Relaxed structures: Fm-3m TbN(100) on P63mc CdS(11-20)

4 cells of TbN(100) on 1 of CdS(11-20), with [01-1] along [0001]; the film is strained by +3.4% and −2.8% in the plane and +0.0% along its normal. The learned potential PET-MAD placed the film on the substrate, for up to three pairs of terminations. DFT then relaxed up to 6 Å on each side of the interface, with the rest of the substrate held and the rest of the film rigid, and the same atoms of each slab alone.

The interface (18 Cd, 36 N, 18 S and 36 Tb atoms), relaxed in r2SCAN+rVV10:
108
Lattice="6.7608 0 0 0 7.1867 0 0 0 51.84" pbc="T T F"
S 0.743 2.268 6.653
S 4.123 4.918 6.657
Cd 3.047 2.802 7.272
Cd 6.428 4.382 7.272
Cd 6.753 1.165 8.775
Cd 3.371 6.02 8.778
S 4.187 1.238 8.875
S 0.806 5.948 8.875
S 0.809 2.373 10.896
S 4.19 4.813 10.898
Cd 3.357 2.417 10.968
Cd 6.738 4.767 10.968
Cd 0.003 1.198 12.994
S 4.223 1.198 12.994
S 0.842 5.989 12.994
Cd 3.383 5.989 12.994
S 0.842 2.396 15.068
Cd 3.383 2.396 15.068
Cd 0.003 4.791 15.068
S 4.223 4.791 15.068
Cd 0.003 1.198 17.143
S 4.223 1.198 17.143
S 0.842 5.989 17.143
Cd 3.383 5.989 17.143
S 0.845 2.482 19.149
S 4.225 4.704 19.149
Cd 3.374 2.316 19.261
Cd 6.754 4.871 19.261
Cd 6.688 1.413 21.228
Cd 3.308 5.774 21.228
S 4.2 0.979 21.286
S 0.82 6.208 21.286
S 0.889 2.752 23.083
S 4.27 4.436 23.084
Cd 3.281 2.061 23.326
Cd 6.661 5.127 23.326
Tb 1.463 0.026 25.732
N 3.196 1.791 25.67
Tb 4.938 3.523 25.684
Tb 1.558 3.663 25.683
N 6.577 5.397 25.67
Tb 4.843 7.16 25.732
N 6.407 1.711 25.886
N 3.026 5.476 25.887
N 1.475 0.031 28.105
Tb 3.181 1.806 28.13
Tb 6.566 1.799 28.13
N 1.488 3.577 28.104
N 4.868 3.61 28.104
Tb 3.186 5.388 28.13
Tb 6.561 5.381 28.13
N 4.855 7.156 28.105
Tb 1.481 0 30.575
Tb 4.861 0 30.575
N 3.171 1.797 30.575
N 6.551 1.797 30.575
Tb 1.481 3.594 30.575
Tb 4.861 3.594 30.575
N 3.171 5.39 30.575
N 6.551 5.39 30.575
N 1.481 0 33.032
N 4.861 0 33.032
Tb 3.171 1.797 33.032
Tb 6.551 1.797 33.032
N 1.481 3.594 33.032
N 4.861 3.594 33.032
Tb 3.171 5.39 33.032
Tb 6.551 5.39 33.032
Tb 1.481 0 35.489
Tb 4.861 0 35.489
N 3.171 1.797 35.489
N 6.551 1.797 35.489
Tb 1.481 3.594 35.489
Tb 4.861 3.594 35.489
N 3.171 5.39 35.489
N 6.551 5.39 35.489
N 1.481 0 37.946
N 4.861 0 37.946
Tb 3.171 1.797 37.946
Tb 6.551 1.797 37.946
N 1.481 3.594 37.946
N 4.861 3.594 37.946
Tb 3.171 5.39 37.946
Tb 6.551 5.39 37.946
Tb 1.481 0 40.403
Tb 4.861 0 40.403
N 3.171 1.797 40.403
N 6.551 1.797 40.403
Tb 1.481 3.594 40.403
Tb 4.861 3.594 40.403
N 3.171 5.39 40.403
N 6.551 5.39 40.403
Tb 3.175 1.797 42.84
Tb 6.556 1.797 42.84
Tb 3.175 5.391 42.84
Tb 6.556 5.391 42.84
N 1.475 3.592 42.855
N 4.855 3.592 42.855
N 1.475 7.186 42.855
N 4.855 7.186 42.855
N 3.166 1.793 45.171
N 6.546 1.793 45.171
Tb 1.481 3.591 45.204
Tb 4.861 3.591 45.204
N 3.166 5.386 45.171
N 6.546 5.386 45.171
Tb 1.481 7.185 45.204
Tb 4.861 7.185 45.204

The strained slab of Fm-3m TbN(100) alone (36 N and 36 Tb atoms), relaxed in r2SCAN+rVV10:
72
Lattice="6.7608 0 0 0 7.1867 0 0 0 33.6" pbc="T T F"
Tb 1.456 0 7.049
Tb 4.837 0.002 7.049
Tb 1.457 3.594 7.049
Tb 4.837 3.595 7.049
N 3.141 1.799 7.102
N 6.522 1.799 7.102
N 3.142 5.392 7.102
N 6.522 5.393 7.101
N 1.454 0.002 9.407
N 4.835 0.002 9.407
Tb 3.147 1.798 9.434
Tb 6.527 1.797 9.434
N 1.455 3.595 9.407
N 4.835 3.595 9.407
Tb 3.147 5.391 9.434
Tb 6.528 5.391 9.434
Tb 1.456 0.002 11.887
Tb 4.836 0.002 11.887
N 3.146 1.799 11.887
N 6.526 1.799 11.887
Tb 1.456 3.595 11.887
Tb 4.836 3.595 11.887
N 3.146 5.392 11.887
N 6.526 5.392 11.887
N 1.456 0.002 14.344
N 4.836 0.002 14.344
Tb 3.146 1.799 14.344
Tb 6.526 1.799 14.344
N 1.456 3.595 14.344
N 4.836 3.595 14.344
Tb 3.146 5.392 14.344
Tb 6.526 5.392 14.344
Tb 1.456 0.002 16.801
Tb 4.836 0.002 16.801
N 3.146 1.799 16.801
N 6.526 1.799 16.801
Tb 1.456 3.595 16.801
Tb 4.836 3.595 16.801
N 3.146 5.392 16.801
N 6.526 5.392 16.801
N 1.456 0.002 19.258
N 4.836 0.002 19.258
Tb 3.146 1.799 19.258
Tb 6.526 1.799 19.258
N 1.456 3.595 19.258
N 4.836 3.595 19.258
Tb 3.146 5.392 19.258
Tb 6.526 5.392 19.258
Tb 1.456 0.002 21.715
Tb 4.836 0.002 21.715
N 3.146 1.799 21.715
N 6.526 1.799 21.715
Tb 1.456 3.595 21.715
Tb 4.836 3.595 21.715
N 3.146 5.392 21.715
N 6.526 5.392 21.715
N 1.45 0.001 24.167
N 4.83 0.001 24.167
Tb 3.15 1.799 24.152
Tb 6.531 1.799 24.152
N 1.45 3.594 24.167
N 4.83 3.594 24.167
Tb 3.15 5.393 24.152
Tb 6.531 5.393 24.152
Tb 1.456 0 26.516
Tb 4.836 0 26.516
N 3.141 1.795 26.483
N 6.521 1.795 26.483
Tb 1.456 3.593 26.516
Tb 4.836 3.593 26.516
N 3.141 5.388 26.483
N 6.521 5.388 26.483
